Relaxed point defects in TeZn3S2 (I-4m2)

Each is one defect in a periodic cell, named by the atoms that it adds and removes. Nearby atoms may have rearranged, and its site needn't be the most stable one. Unless it was free, the lattice is the bulk crystal's, which may come from another functional.

One interstitial H atom (HS18Te9Zn27, charge +1), loosely relaxed in r2SCAN:
55
Lattice="-5.9995 -5.9995 -8.3795 -5.9995 5.9995 -8.3795 5.9995 -5.9995 -8.3795" pbc="T T T"
S -7.997 -3.988 -22.229
S -4.004 -3.987 -22.229
Zn -3.883 -5.984 -21.011
S -6 -5.69 -19.805
Zn -1.982 -8.017 -18.453
Zn -1.989 -3.985 -18.41
Zn -6.003 -3.785 -18.34
Te -3.961 -7.984 -16.76
Te -8.016 -3.98 -16.757
Te -3.989 -3.981 -16.757
Te -0.002 -3.986 -16.756
Te -8.006 -0.004 -16.756
Te -4 -0.001 -16.757
Te -0.004 -0.007 -16.761
Zn -0.001 -9.996 -15.154
Zn -4.047 -5.968 -15.113
Zn -0.001 -5.997 -15.147
Zn -8.005 -1.994 -15.1
Zn -3.996 -1.993 -15.102
Zn -0.002 -1.994 -15.116
S -2.021 -6.001 -13.88
S 2.017 -6.001 -13.879
S -6 -1.995 -13.828
S -1.992 -1.996 -13.811
S 1.989 -1.998 -13.811
S -6.001 2.011 -13.848
Zn -2.035 -7.979 -12.606
Zn 2.03 -7.979 -12.604
Zn -5.999 -3.991 -12.576
Zn -2.051 -4.025 -12.604
Zn 2.047 -4.026 -12.601
Zn -5.999 0.011 -12.592
Zn -2.116 0.016 -12.628
S -0.003 -7.966 -11.37
S -0.003 -4.158 -11.375
S -4.002 -7.995 -11.305
S -4.005 -4.013 -11.304
S -7.979 0.008 -11.292
S -4.021 0.008 -11.289
H -0.003 -0.617 -10.437
Zn -4.025 -2.017 -10.07
Zn -0.004 -6.095 -10.015
Zn -4.007 -6.008 -10.027
Zn 4.001 -6.009 -10.028
Zn -4.016 2.016 -10.032
Zn -0.004 -2.826 -9.585
Te -6.005 -1.994 -8.401
Te -2.046 -1.989 -8.377
Zn -2.012 -4.005 -6.733
Zn 2.009 -4.001 -6.735
Zn -1.955 0.032 -6.733
S -0.001 0.001 -5.44
Zn -0.002 -2.008 -4.189
S -2.001 -1.998 -2.926
S -1.996 1.986 -2.926

One interstitial H atom (HS18Te9Zn27, charge -1), loosely relaxed in r2SCAN:
55
Lattice="-5.9995 -5.9995 -8.3795 -5.9995 5.9995 -8.3795 5.9995 -5.9995 -8.3795" pbc="T T T"
S -3.998 -4.002 -22.211
Zn -4 -6.012 -20.961
Zn -6.044 -4.004 -18.535
Zn -1.954 -4.002 -18.534
Zn -2.069 -7.983 -18.344
Te -3.998 -4 -17.047
Te -7.991 -4.006 -16.796
Te -7.998 -0.008 -16.765
Te -3.996 -7.825 -16.624
Te -3.997 -0.174 -16.626
Zn 0 -10.003 -15.123
Zn 0.028 -5.997 -15.134
Zn -8.027 -2.014 -15.133
Zn 0.025 -2.013 -15.134
Zn -3.997 -5.531 -14.899
Zn -4.001 -2.475 -14.901
H -4 -4.005 -14.063
S -5.998 1.995 -13.856
S -2.001 1.997 -13.86
S -1.901 -5.984 -13.806
S 2.001 -5.983 -13.835
S -6.095 -2.02 -13.808
S -1.906 -2.021 -13.807
S 1.999 -2.023 -13.835
Zn -2 -7.997 -12.623
Zn 2 -7.993 -12.58
Zn -5.998 -0.01 -12.62
Zn -2 -0.009 -12.622
Zn -6.016 -4.001 -12.525
Zn -1.98 -4.003 -12.523
Zn 2.002 -4.004 -12.527
S -3.999 -7.994 -11.332
S -0.017 -7.973 -11.338
S -7.984 -0.03 -11.338
S -3.998 -0.01 -11.332
S -0.016 -0.033 -11.338
S -3.999 -4.003 -11.237
S 0.042 -4 -11.214
S 3.961 -4 -11.212
Zn -3.999 1.996 -10.061
Zn -3.999 -6.014 -10.024
Zn 0.075 -6.021 -9.967
Zn 3.927 -6.021 -9.968
Zn -4 -1.993 -10.027
Zn 0.074 -1.985 -9.963
Te -5.993 -2.003 -8.385
Te -2.005 -2.003 -8.386
Te -6.006 1.994 -8.417
Zn 1.999 -4.001 -6.876
Zn -2.025 0.002 -6.753
Zn -1.998 -4.005 -6.743
S -0.095 0.016 -5.426
Zn 0.002 -1.997 -4.244
S -1.982 -1.975 -2.961
Te 0 -0.005 -0.005

One interstitial H atom (HS18Te9Zn27, atomic moments summing to 0.6 μB), relaxed in r2SCAN:
55
Lattice="-5.9995 -5.9995 -8.3795 -5.9995 5.9995 -8.3795 5.9995 -5.9995 -8.3795" pbc="T T T"
S -8.023 -3.947 -22.251
S -3.978 -3.947 -22.246
Zn -3.938 -5.94 -21.016
S -6.001 -5.563 -19.967
Zn -2.019 -7.999 -18.412
Zn -2.005 -3.997 -18.399
Zn -6.002 -3.866 -18.392
Te -4.009 -4.005 -16.756
Te 0.003 -3.978 -16.753
Te -8.006 -0.02 -16.723
Te -3.994 -0.022 -16.723
Te -0.007 0.007 -16.735
Zn -0.001 -9.971 -15.12
Zn -4.032 -6.018 -15.131
Zn -0.004 -5.994 -15.131
Zn -8.013 -2.025 -15.086
Zn -3.987 -2.024 -15.087
Zn -0.002 -1.992 -15.089
S -2.021 -6 -13.864
S 2.014 -5.996 -13.866
S -6 -2.007 -13.808
S -1.993 -1.997 -13.788
S 1.99 -1.999 -13.789
S -6.003 2.003 -13.811
Zn -2.015 -7.978 -12.582
Zn 2.011 -7.974 -12.584
Zn -6.004 -4.006 -12.556
Zn -2.015 -4.03 -12.571
Zn 2.013 -4.029 -12.57
Zn -5.999 0 -12.558
Zn -2.065 0.062 -12.636
S -3.998 -7.992 -11.284
S -0.002 -7.951 -11.331
S -0.001 -4.19 -11.338
S -4 -4.007 -11.289
S -8.003 0.007 -11.295
S -3.997 0.005 -11.291
H -0.002 -0.984 -10.731
Zn 0 -6.081 -9.976
Zn -4.001 -6 -10.006
Zn 3.994 -6.004 -10.008
Zn -3.988 -2.004 -10.031
Zn -3.999 2.004 -10.022
Zn 0 -2.418 -9.892
Te -6.006 -1.983 -8.402
Te -2.012 -2.026 -8.358
Te 2.013 -2.035 -8.355
Te -1.999 1.996 -8.38
Zn -1.972 -0.011 -6.751
Zn -1.991 -3.992 -6.724
Zn 1.985 -3.997 -6.722
S -0.001 -0.004 -5.44
Zn -0.002 -1.999 -4.173
S -2.006 -1.997 -2.905
S -2.004 1.994 -2.903
